Relaxed structures from a DFT study of a Si dangling bond (backed by three O) near the interface of SiO2 on the polar faces of 4H-SiC

They can include metastable forms and reference structures, such as a clean host or a free molecule. Learned potentials proposed many of the starting structures, and made any amorphous part.

A periodic cell (C91H7O63Si120, charge -1), relaxed in r2SCAN:
281
Lattice="11.0972 0 0 -0.4268 11.089 0 -0.8096 0.6209 25.9901" pbc="T T T"
C 4.056 4.632 0.503
C 4.928 1.632 0.642
C 3.166 7.623 0.622
C 7.957 1.04 0.73
C 0.966 5.3 0.719
C 6.153 6.861 0.693
C 8.271 9.026 0.694
C 10.846 0.11 0.755
C 1.882 2.38 0.753
C 10.009 3.048 0.779
C 7.028 3.888 0.771
C 9.179 6.065 0.807
C 0.179 8.287 0.796
C 5.299 9.814 0.776
C 2.313 10.559 0.752
Si 3.623 2.897 1.227
Si 2.75 5.85 1.162
Si 6.591 2.173 1.34
Si 5.732 5.128 1.285
Si 7.848 7.319 1.343
Si 4.873 8.082 1.324
Si 1.892 8.816 1.335
Si 7.029 10.319 1.261
Si 1.455 0.659 1.371
Si 0.6 3.577 1.374
Si 8.734 4.315 1.381
Si -0.23 6.583 1.427
Si 9.978 9.498 1.367
Si 4.03 11.041 1.354
Si 9.63 1.363 1.486
C 2.747 5.841 3.12
C 6.591 2.149 3.229
C 3.616 2.896 3.158
C 5.725 5.109 3.189
C 7.872 7.317 3.227
C 4.875 8.07 3.211
C 1.902 8.803 3.226
C 7.031 10.31 3.185
C 4.031 11.034 3.235
C 1.465 0.666 3.253
C 9.599 1.386 3.323
C 0.616 3.607 3.255
C 8.732 4.354 3.256
C -0.224 6.57 3.282
C 9.997 9.519 3.251
Si 5.306 3.385 3.837
Si 2.337 4.123 3.816
Si 7.435 5.592 3.848
Si 4.445 6.339 3.818
Si 1.494 7.07 3.846
Si 6.588 8.569 3.831
Si 6.168 0.427 3.855
Si 3.182 1.176 3.851
Si 0.207 1.893 3.914
Si 8.295 2.63 3.884
Si 10.442 4.842 3.885
Si 9.579 7.802 3.882
Si 3.604 9.305 3.859
Si 0.616 10.024 3.874
Si 8.723 10.749 3.892
C 6.168 0.415 5.749
C 5.311 3.379 5.739
C 2.341 4.124 5.729
C 7.44 5.594 5.741
C 4.452 6.341 5.724
C 1.491 7.072 5.743
C 6.588 8.564 5.731
C 3.182 1.171 5.755
C 0.199 1.896 5.79
C 8.295 2.63 5.765
C 10.441 4.848 5.765
C 9.583 7.806 5.765
C 3.605 9.302 5.755
C 0.619 10.028 5.769
C 8.722 10.753 5.774
Si 1.48 0.667 6.402
Si 9.577 1.394 6.385
Si 6.584 2.136 6.377
Si 3.611 2.891 6.385
Si 0.638 3.627 6.38
Si 8.726 4.359 6.371
Si 5.728 5.109 6.36
Si 2.761 5.843 6.381
Si -0.218 6.577 6.37
Si 7.863 7.326 6.362
Si 4.883 8.065 6.37
Si 1.906 8.797 6.388
Si 10.008 9.53 6.397
Si 7.013 10.276 6.394
Si 4.035 11.025 6.389
C 8.73 4.358 8.247
C 5.726 5.112 8.243
C -0.213 6.582 8.245
C 7.861 7.332 8.237
C 1.478 0.671 8.29
C 9.576 1.392 8.256
C 6.58 2.127 8.259
C 3.613 2.886 8.284
C 0.643 3.628 8.258
C 2.758 5.842 8.278
C 4.886 8.064 8.264
C 1.906 8.797 8.277
C 10.01 9.536 8.28
C 7.013 10.28 8.285
C 4.034 11.021 8.285
Si 6.992 3.858 8.843
Si 9.162 6.114 8.832
Si 7.873 0.918 8.921
Si 4.882 1.653 8.945
Si 1.91 2.402 8.93
Si 10.038 3.107 8.855
Si 4.033 4.609 8.924
Si 1.052 5.347 8.916
Si 6.163 6.832 8.893
Si 3.188 7.566 8.921
Si 0.197 8.301 8.905
Si 8.295 9.046 8.908
Si 5.308 9.784 8.926
Si 2.331 10.523 8.919
Si -0.665 11.267 8.912
C 10.05 3.095 10.714
C 6.985 3.849 10.691
C 9.162 6.12 10.679
C 7.878 0.923 10.828
C 1.909 2.411 10.834
C 4.037 4.611 10.828
C 1.051 5.344 10.823
C 6.166 6.831 10.787
C 3.192 7.569 10.825
C 0.193 8.296 10.793
C 8.295 9.046 10.8
C 5.309 9.784 10.828
C 2.326 10.525 10.804
C -0.668 11.276 10.802
C 4.879 1.653 10.871
Si 8.731 4.355 11.115
Si 1.473 0.677 11.419
Si 5.771 5.093 11.402
Si -0.257 6.561 11.409
Si 7.881 7.299 11.4
Si 1.896 8.8 11.429
Si 10.013 9.544 11.407
Si 9.586 1.426 11.465
Si 6.606 2.165 11.465
Si 3.602 2.905 11.518
Si 0.603 3.622 11.467
Si 2.764 5.845 11.469
Si 4.901 8.06 11.477
Si 7.02 10.28 11.452
Si 4.021 10.999 11.488
C 8.739 4.339 12.837
C 1.478 0.679 13.271
C 5.817 5.081 13.273
C -0.284 6.534 13.308
C 7.901 7.271 13.292
C 1.877 8.798 13.299
C 10.017 9.559 13.272
C 7.02 10.279 13.337
C 9.585 1.451 13.44
C 6.62 2.175 13.39
C 0.563 3.625 13.411
C 2.783 5.861 13.369
C 4.919 8.053 13.414
C 4.017 10.981 13.402
C 3.585 2.926 13.481
Si 7.634 5.436 13.817
Si 8.354 2.88 13.9
Si 10.195 4.792 13.868
Si 1.422 7.075 13.913
Si 9.596 7.816 13.861
Si 0.618 10.047 13.897
Si 8.728 10.776 13.947
Si 6.165 0.428 13.979
Si 3.166 1.15 13.975
Si 0.227 1.875 14.005
Si 5.359 3.42 13.995
Si 4.559 6.293 13.952
Si 6.662 8.525 13.979
Si 3.556 9.215 14.046
Si 2.239 4.203 14.066
C 8.721 4.409 15.163
H 1.258 7.159 15.359
O 9.54 7.949 15.487
O 0.667 10.219 15.541
O 6.031 0.42 15.587
O 2.959 1.023 15.602
O 5.577 3.638 15.603
O 4.802 6.152 15.563
O 6.993 8.564 15.605
O 8.737 10.515 15.575
O 0.436 1.666 15.661
O 1.928 4.508 15.661
O 3.316 8.941 15.654
Si 1.533 0.549 16.237
H 8.691 4.451 16.249
Si 8.488 9.005 16.156
Si 5.245 4.92 16.58
H 10.396 1.769 17.147
Si 2.423 5.122 17.104
O 2.474 6.742 17.094
Si 3.098 8.241 17.128
Si 6.216 0.73 17.157
O 7.444 1.768 17.281
O 3.873 4.481 17.318
O 6.283 5.34 17.694
O 8.773 8.943 17.715
O 4.875 1.383 17.789
O 4.564 8.216 17.77
O 6.132 10.389 17.85
O 1.223 11.507 17.833
O 9.982 1.498 17.975
O 2.095 9.106 18.068
O 1.529 4.589 18.343
Si 8.569 2.156 18.378
O 8.718 3.763 18.486
Si 5.6 9.073 18.646
O 8.931 6.456 18.679
Si 8.397 7.955 18.947
Si 1.491 10.328 18.946
O 6.8 8.102 19.085
Si 4.619 2.256 19.158
O 3.038 2.619 19.297
O 5.604 3.47 19.319
Si 5.676 5.193 19.429
Si 8.62 5.056 19.474
Si 1.92 3.708 19.664
O 0.075 10.023 19.653
O 8.12 1.441 19.767
O 4.862 9.599 19.967
O 0.558 2.99 20.194
O 7.207 5.215 20.184
O 2.509 10.679 20.175
O 4.97 1.2 20.343
O 9.093 8.546 20.274
O 9.792 4.849 20.592
Si 4.065 10.795 20.668
Si 10.092 9.687 20.805
O 2.425 4.646 20.914
Si 8.658 1.165 21.254
Si -0.522 3.605 21.251
O 9.226 10.967 21.289
O 9.537 2.456 21.704
O 1.049 6.714 21.764
O -0.228 9.051 22.086
O 7.358 0.932 22.223
Si 1.627 5.249 22.178
O 4.518 10.661 22.229
O 0.369 4.235 22.487
Si 0.187 7.654 22.752
Si 5.621 11.523 23.055
O 9.957 6.816 23.206
O 2.491 5.507 23.535
O 5.22 1.564 23.84
O 8.819 4.468 24.103
O 1.126 7.928 24.058
O 4.105 3.702 24.226
O 9.763 2.037 24.315
O 5.067 5.989 24.314
O 3.93 8.185 24.268
O 6.674 8.244 24.279
O 2.388 10.12 24.335
O 8.707 10.374 24.333
O 6.156 10.655 24.306
O -0.004 11.239 24.331
O 2.615 1.588 24.367
Si 9.585 5.883 24.46
Si 3.663 5.177 24.598
Si 4.073 2.204 24.742
Si 5.314 7.512 24.81
Si 2.434 8.562 24.759
Si 7.31 9.671 24.827
Si 1.496 11.321 24.897
Si 9.627 11.628 24.877
Si 8.793 3.126 25.037
O 7.442 2.142 25.324
O -0.102 5.659 25.282
O 8.549 6.771 25.352
H 0.991 3.014 25.648
H 6.248 4.496 25.666
H -0.649 8.86 25.691
H 4.459 10.446 25.674

A periodic cell (C91H7O63Si120, net moment 1 μB), relaxed in r2SCAN:
281
Lattice="11.0972 0 0 -0.4268 11.089 0 -0.8096 0.6209 25.9901" pbc="T T T"
C 4.06 4.633 0.5
C 4.931 1.632 0.642
C 3.17 7.623 0.622
C 7.96 1.039 0.73
C 0.971 5.299 0.722
C 6.157 6.861 0.695
C 8.275 9.025 0.696
C 10.85 0.11 0.756
C 1.885 2.38 0.753
C 10.013 3.049 0.778
C 7.032 3.888 0.771
C 9.182 6.065 0.808
C 0.182 8.287 0.796
C 5.302 9.814 0.777
C 2.317 10.558 0.751
Si 3.625 2.896 1.228
Si 2.753 5.851 1.165
Si 6.595 2.173 1.342
Si 5.737 5.128 1.288
Si 7.853 7.319 1.346
Si 4.876 8.083 1.327
Si 1.895 8.816 1.336
Si 7.032 10.319 1.264
Si 1.458 0.659 1.372
Si 0.605 3.577 1.377
Si 8.737 4.315 1.383
Si -0.226 6.583 1.429
Si 9.982 9.497 1.37
Si 4.032 11.041 1.355
Si 9.632 1.363 1.488
C 2.75 5.841 3.121
C 6.593 2.149 3.23
C 3.619 2.896 3.157
C 5.728 5.109 3.19
C 7.875 7.317 3.229
C 4.877 8.07 3.212
C 1.904 8.803 3.226
C 7.033 10.31 3.186
C 4.034 11.034 3.235
C 1.467 0.666 3.254
C 9.601 1.386 3.324
C 0.618 3.607 3.256
C 8.735 4.354 3.257
C -0.222 6.57 3.283
C 9.999 9.519 3.253
Si 5.309 3.385 3.837
Si 2.34 4.124 3.816
Si 7.437 5.592 3.85
Si 4.448 6.339 3.819
Si 1.496 7.07 3.846
Si 6.591 8.569 3.832
Si 6.17 0.427 3.856
Si 3.184 1.177 3.851
Si 0.209 1.893 3.915
Si 8.297 2.63 3.885
Si 10.444 4.842 3.886
Si 9.581 7.802 3.883
Si 3.605 9.305 3.86
Si 0.618 10.024 3.875
Si 8.725 10.749 3.893
C 6.169 0.415 5.75
C 5.312 3.379 5.74
C 2.342 4.124 5.73
C 7.441 5.594 5.742
C 4.453 6.341 5.725
C 1.492 7.072 5.744
C 6.589 8.564 5.733
C 3.183 1.171 5.755
C 0.2 1.896 5.79
C 8.296 2.63 5.766
C 10.442 4.848 5.766
C 9.584 7.806 5.767
C 3.606 9.302 5.756
C 0.621 10.028 5.77
C 8.723 10.753 5.775
Si 1.481 0.667 6.401
Si 9.578 1.394 6.385
Si 6.585 2.136 6.376
Si 3.612 2.891 6.384
Si 0.639 3.627 6.379
Si 8.727 4.36 6.371
Si 5.729 5.109 6.359
Si 2.762 5.843 6.38
Si -0.217 6.577 6.37
Si 7.864 7.326 6.362
Si 4.884 8.065 6.369
Si 1.906 8.797 6.387
Si 10.01 9.53 6.397
Si 7.014 10.276 6.393
Si 4.036 11.025 6.388
C 8.73 4.358 8.249
C 5.726 5.112 8.244
C -0.214 6.582 8.248
C 7.861 7.333 8.239
C 1.478 0.671 8.292
C 9.576 1.392 8.258
C 6.581 2.127 8.26
C 3.612 2.886 8.285
C 0.643 3.629 8.259
C 2.758 5.842 8.28
C 4.886 8.064 8.265
C 1.906 8.797 8.279
C 10.01 9.536 8.282
C 7.014 10.28 8.286
C 4.034 11.021 8.286
Si 6.992 3.859 8.841
Si 9.161 6.115 8.831
Si 7.873 0.918 8.918
Si 4.882 1.653 8.94
Si 1.909 2.402 8.926
Si 10.038 3.107 8.854
Si 4.033 4.609 8.919
Si 1.052 5.347 8.913
Si 6.163 6.832 8.891
Si 3.188 7.567 8.918
Si 0.197 8.302 8.904
Si 8.296 9.047 8.906
Si 5.308 9.785 8.923
Si 2.331 10.524 8.918
Si -0.665 11.267 8.911
C 10.05 3.096 10.716
C 6.983 3.85 10.693
C 9.16 6.12 10.681
C 7.877 0.923 10.83
C 1.906 2.41 10.834
C 4.036 4.611 10.828
C 1.05 5.344 10.825
C 6.165 6.831 10.79
C 3.191 7.569 10.826
C 0.192 8.297 10.796
C 8.294 9.046 10.802
C 5.308 9.785 10.829
C 2.325 10.525 10.807
C -0.669 11.275 10.804
C 4.879 1.651 10.87
Si 8.731 4.356 11.112
Si 1.471 0.676 11.417
Si 5.77 5.094 11.397
Si -0.259 6.563 11.406
Si 7.88 7.3 11.397
Si 1.895 8.8 11.427
Si 10.012 9.544 11.405
Si 7.019 10.28 11.448
Si 9.585 1.427 11.46
Si 6.604 2.165 11.457
Si 3.599 2.902 11.505
Si 0.603 3.623 11.464
Si 2.763 5.845 11.462
Si 4.9 8.061 11.47
Si 4.02 10.999 11.485
C 8.737 4.34 12.837
C 1.475 0.678 13.275
C 5.813 5.081 13.279
C -0.288 6.535 13.31
C 7.898 7.272 13.296
C 1.876 8.798 13.303
C 10.014 9.56 13.277
C 7.019 10.281 13.338
C 9.582 1.454 13.44
C 6.617 2.177 13.392
C 0.564 3.627 13.42
C 2.781 5.86 13.369
C 4.917 8.056 13.415
C 4.018 10.981 13.408
C 3.581 2.921 13.468
Si 7.634 5.439 13.812
Si 8.353 2.88 13.895
Si 10.193 4.794 13.865
Si 4.552 6.3 13.933
Si 1.419 7.074 13.908
Si 9.593 7.817 13.862
Si 0.616 10.046 13.898
Si 8.727 10.779 13.942
Si 6.166 0.428 13.973
Si 3.162 1.148 13.971
Si 0.224 1.875 14.004
Si 5.344 3.412 13.971
Si 6.659 8.528 13.975
Si 3.555 9.217 14.043
Si 2.246 4.196 14.053
C 8.716 4.408 15.162
H 1.257 7.147 15.355
O 9.535 7.951 15.494
O 0.67 10.215 15.546
O 6.052 0.432 15.59
O 2.957 1.03 15.604
O 5.501 3.621 15.605
O 4.789 6.165 15.564
O 6.984 8.568 15.61
O 8.731 10.524 15.576
O 0.428 1.663 15.666
O 2 4.478 15.672
O 3.327 8.944 15.662
Si 8.482 9.013 16.146
Si 1.531 0.549 16.234
H 8.696 4.449 16.248
Si 5.187 4.914 16.53
H 10.392 1.753 17.101
Si 2.399 5.135 17.109
O 2.436 6.751 17.104
Si 3.077 8.245 17.121
Si 6.215 0.744 17.153
O 7.438 1.785 17.321
O 3.883 4.578 17.428
O 6.293 5.273 17.65
O 8.748 8.964 17.714
O 4.875 1.447 17.754
O 4.54 8.171 17.795
O 1.224 11.509 17.835
O 6.075 10.402 17.872
O 10.005 1.529 17.959
O 2.091 9.109 18.075
O 1.498 4.581 18.334
Si 8.596 2.155 18.389
O 8.716 3.777 18.523
Si 5.572 9.063 18.645
O 8.944 6.484 18.704
Si 8.386 7.99 18.948
Si 1.476 10.329 18.948
O 6.774 8.066 19.059
Si 4.555 2.212 19.152
O 2.995 2.606 19.287
Si 5.876 5.043 19.256
O 5.504 3.473 19.412
Si 8.699 5.08 19.488
O 0.058 10.019 19.649
Si 1.883 3.706 19.659
O 8.149 1.453 19.779
O 4.842 9.553 19.986
O 7.224 5.229 20.15
O 0.528 2.998 20.201
O 2.498 10.672 20.179
O 4.966 1.162 20.302
O 9.045 8.59 20.283
O 9.803 4.873 20.644
Si 4.052 10.764 20.68
Si 10.088 9.698 20.82
O 2.436 4.658 20.881
Si 8.663 1.171 21.28
Si -0.517 3.606 21.296
O 9.25 10.992 21.312
O 9.518 2.481 21.727
O 1.051 6.706 21.751
O -0.23 9.035 22.077
O 7.347 0.934 22.214
Si 1.651 5.256 22.175
O 4.517 10.665 22.23
O 0.409 4.226 22.497
Si 0.193 7.644 22.756
Si 5.62 11.523 23.07
O 9.964 6.801 23.199
O 2.531 5.52 23.509
O 5.219 1.572 23.832
O 1.14 7.919 24.047
O 8.833 4.462 24.094
O 4.102 3.701 24.219
O 9.767 2.033 24.313
O 5.082 5.989 24.309
O 3.936 8.18 24.265
O 6.677 8.246 24.274
O 2.388 10.116 24.33
O 8.708 10.376 24.328
O 6.16 10.653 24.308
O -0.001 11.236 24.328
O 2.619 1.583 24.362
Si 9.59 5.879 24.467
Si 3.678 5.178 24.605
Si 4.072 2.206 24.748
Si 5.321 7.512 24.817
Si 2.441 8.561 24.763
Si 7.316 9.67 24.833
Si 1.498 11.318 24.899
Si 9.632 11.626 24.882
Si 8.798 3.123 25.04
O 7.446 2.141 25.321
O -0.093 5.665 25.281
O 8.548 6.765 25.349
H 0.994 3.013 25.647
H 6.254 4.497 25.667
H -0.647 8.861 25.691
H 4.46 10.446 25.674

A periodic cell (C91H7O63Si120, charge +1), relaxed in r2SCAN:
281
Lattice="11.0972 0 0 -0.4268 11.089 0 -0.8096 0.6209 25.9901" pbc="T T T"
C 4.069 4.63 0.504
C 4.937 1.628 0.637
C 3.175 7.619 0.625
C 7.963 1.035 0.73
C 0.977 5.295 0.722
C 6.163 6.858 0.697
C 8.28 9.023 0.695
C 2.322 10.553 0.748
C 10.855 0.106 0.755
C 1.89 2.376 0.75
C 10.017 3.046 0.775
C 7.036 3.884 0.773
C 9.186 6.061 0.809
C 0.186 8.283 0.795
C 5.308 9.809 0.774
Si 3.63 2.892 1.229
Si 2.758 5.847 1.168
Si 6.599 2.169 1.344
Si 5.744 5.125 1.295
Si 7.858 7.316 1.349
Si 4.882 8.08 1.331
Si 1.898 8.812 1.338
Si 7.035 10.316 1.267
Si 1.464 0.655 1.372
Si 0.61 3.572 1.377
Si 8.74 4.312 1.387
Si -0.222 6.579 1.43
Si 9.987 9.494 1.373
Si 4.037 11.036 1.355
Si 9.636 1.359 1.489
C 2.751 5.837 3.121
C 6.595 2.145 3.23
C 3.621 2.892 3.156
C 5.73 5.106 3.192
C 7.877 7.314 3.23
C 4.879 8.066 3.213
C 1.905 8.799 3.226
C 7.034 10.306 3.186
C 4.035 11.03 3.233
C 1.469 0.662 3.252
C 9.602 1.382 3.323
C 0.619 3.603 3.255
C 8.737 4.35 3.258
C -0.221 6.566 3.282
C 10.001 9.516 3.253
Si 5.31 3.381 3.838
Si 2.341 4.12 3.816
Si 4.449 6.335 3.82
Si 1.497 7.066 3.846
Si 6.592 8.565 3.833
Si 6.171 0.423 3.856
Si 3.185 1.172 3.85
Si 0.211 1.889 3.914
Si 8.298 2.627 3.885
Si 10.445 4.838 3.887
Si 7.439 5.589 3.851
Si 9.582 7.799 3.884
Si 3.606 9.301 3.86
Si 0.619 10.021 3.874
Si 8.726 10.745 3.893
C 6.167 0.412 5.75
C 5.31 3.375 5.74
C 2.34 4.12 5.73
C 7.44 5.59 5.743
C 4.451 6.338 5.725
C 1.49 7.068 5.744
C 6.588 8.56 5.733
C 3.181 1.167 5.755
C 0.198 1.892 5.79
C 8.294 2.626 5.767
C 10.44 4.844 5.767
C 9.582 7.802 5.767
C 3.605 9.298 5.756
C 0.619 10.024 5.77
C 8.722 10.75 5.775
Si 1.479 0.663 6.399
Si 9.576 1.391 6.383
Si 6.583 2.133 6.374
Si 3.609 2.888 6.382
Si 0.637 3.624 6.377
Si 8.725 4.356 6.37
Si 5.727 5.106 6.358
Si 2.759 5.839 6.378
Si -0.219 6.574 6.369
Si 7.862 7.322 6.36
Si 4.881 8.062 6.368
Si 1.904 8.793 6.386
Si 10.008 9.527 6.395
Si 7.012 10.273 6.391
Si 4.033 11.021 6.386
C 5.721 5.109 8.244
C -0.218 6.579 8.249
C 7.857 7.329 8.239
C 1.473 0.667 8.291
C 9.572 1.389 8.259
C 6.576 2.124 8.26
C 3.607 2.882 8.285
C 0.638 3.625 8.259
C 8.725 4.355 8.251
C 2.753 5.839 8.28
C 4.881 8.061 8.267
C 1.901 8.794 8.28
C 10.006 9.532 8.283
C 7.009 10.276 8.286
C 4.028 11.017 8.286
Si 6.986 3.856 8.838
Si 9.156 6.111 8.829
Si 7.868 0.915 8.912
Si 4.876 1.648 8.935
Si 1.902 2.398 8.922
Si 10.033 3.105 8.851
Si 4.027 4.606 8.916
Si 1.046 5.343 8.91
Si 6.158 6.828 8.889
Si 3.182 7.563 8.916
Si 0.192 8.298 8.902
Si 8.291 9.042 8.902
Si 5.302 9.781 8.919
Si 2.325 10.52 8.915
Si -0.67 11.263 8.907
C 10.041 3.095 10.718
C 6.976 3.847 10.694
C 9.152 6.117 10.683
C 7.869 0.92 10.827
C 1.896 2.406 10.833
C 4.028 4.607 10.828
C 1.042 5.341 10.826
C 6.157 6.827 10.792
C 3.183 7.565 10.828
C 0.184 8.293 10.798
C 8.287 9.042 10.802
C 5.3 9.782 10.829
C 2.316 10.522 10.81
C -0.677 11.271 10.804
C 4.87 1.647 10.869
Si 8.722 4.353 11.11
Si 1.461 0.673 11.415
Si 9.577 1.424 11.449
Si 6.595 2.161 11.447
Si 5.761 5.09 11.393
Si -0.268 6.56 11.402
Si 7.872 7.297 11.395
Si 1.887 8.797 11.425
Si 10.004 9.54 11.402
Si 7.012 10.276 11.438
Si 3.588 2.897 11.494
Si 0.595 3.62 11.46
Si 2.753 5.841 11.457
Si 4.892 8.059 11.464
Si 4.011 10.996 11.48
C 8.725 4.339 12.838
C 1.46 0.675 13.28
C 5.8 5.077 13.285
C -0.298 6.532 13.312
C 7.888 7.269 13.301
C 1.865 8.794 13.306
C 10.003 9.556 13.279
C 7.012 10.276 13.331
C 9.57 1.453 13.434
C 6.605 2.174 13.39
C 0.555 3.626 13.429
C 2.769 5.855 13.37
C 4.907 8.055 13.416
C 4.006 10.979 13.412
C 3.564 2.914 13.458
Si 7.621 5.438 13.809
Si 8.342 2.874 13.883
Si 10.185 4.792 13.86
Si 4.536 6.301 13.92
Si 1.408 7.07 13.905
Si 9.584 7.813 13.861
Si 0.604 10.041 13.898
Si 8.718 10.781 13.93
Si 6.16 0.421 13.951
Si 3.146 1.145 13.969
Si 0.207 1.873 13.998
Si 5.321 3.402 13.952
Si 6.65 8.527 13.973
Si 3.543 9.214 14.039
Si 2.241 4.19 14.052
C 8.711 4.4 15.16
H 1.25 7.137 15.354
O 9.526 7.954 15.5
O 6.08 0.413 15.578
O 2.932 1.038 15.608
O 5.425 3.598 15.6
O 4.758 6.174 15.563
O 6.978 8.578 15.616
O 0.655 10.21 15.551
O 8.722 10.543 15.574
O 0.387 1.655 15.676
O 2.032 4.458 15.69
O 3.317 8.939 15.666
Si 8.479 9.028 16.129
Si 1.507 0.547 16.23
H 8.704 4.449 16.247
Si 5.125 4.907 16.493
H 10.418 2.042 16.994
Si 6.195 0.704 17.131
Si 2.392 5.131 17.126
O 2.391 6.748 17.124
Si 3.054 8.235 17.115
O 7.436 1.749 17.348
O 3.892 4.628 17.488
O 6.345 5.209 17.533
O 4.867 1.451 17.702
O 8.764 9.018 17.705
O 1.612 0.428 17.841
O 4.518 8.133 17.794
O 10.065 2.174 17.898
O 6.035 10.389 17.891
O 2.089 9.12 18.075
Si 8.569 2.182 18.387
O 1.497 4.552 18.351
Si 5.542 9.03 18.642
O 8.223 3.864 18.717
O 9.027 6.577 18.792
Si 6.591 4.488 18.935
Si 1.471 10.335 18.945
O 6.781 8.066 19.021
Si 8.386 8.092 18.957
Si 4.558 2.149 19.125
O 3.039 2.61 19.308
O 5.564 3.402 19.385
Si 1.913 3.702 19.679
Si 8.743 5.275 19.674
O 0.057 10.03 19.662
O 8.292 1.409 19.76
O 4.82 9.492 19.997
O 7.177 5.398 20.147
O 5.018 1.102 20.244
O 0.581 2.958 20.247
O 2.503 10.688 20.168
O 8.994 8.691 20.309
O 9.887 4.836 20.646
Si 4.057 10.728 20.679
O 2.462 4.659 20.89
Si -0.982 9.719 20.861
Si 8.704 1.164 21.317
Si -0.443 3.559 21.354
O 9.327 11.031 21.388
O 9.507 2.514 21.738
O 1.05 6.684 21.752
O -0.213 9.006 22.081
O 7.346 0.939 22.173
Si 1.692 5.26 22.196
O 4.526 10.669 22.223
O 0.46 4.208 22.533
Si 0.204 7.619 22.776
Si 5.628 11.528 23.069
O 9.966 6.774 23.189
O 2.565 5.544 23.515
O 5.229 1.586 23.81
O 8.845 4.448 24.082
O 1.15 7.897 24.056
O 4.095 3.698 24.21
O 9.761 2.021 24.302
O 5.104 5.981 24.314
O 3.942 8.169 24.265
O 6.68 8.25 24.271
O 2.384 10.1 24.321
O 8.719 10.367 24.324
O 6.181 10.661 24.292
O 0.006 11.238 24.32
O 2.635 1.567 24.35
Si 9.59 5.867 24.476
Si 3.701 5.177 24.621
Si 4.079 2.203 24.746
Si 5.331 7.508 24.823
Si 2.451 8.55 24.772
Si 7.325 9.667 24.837
Si 1.506 11.309 24.898
Si 9.64 11.618 24.886
Si 8.801 3.114 25.043
O 7.447 2.136 25.318
O -0.09 5.666 25.278
O 8.541 6.752 25.346
H 0.999 3.008 25.645
H 6.26 4.494 25.669
H -0.644 8.858 25.69
H 4.464 10.439 25.671
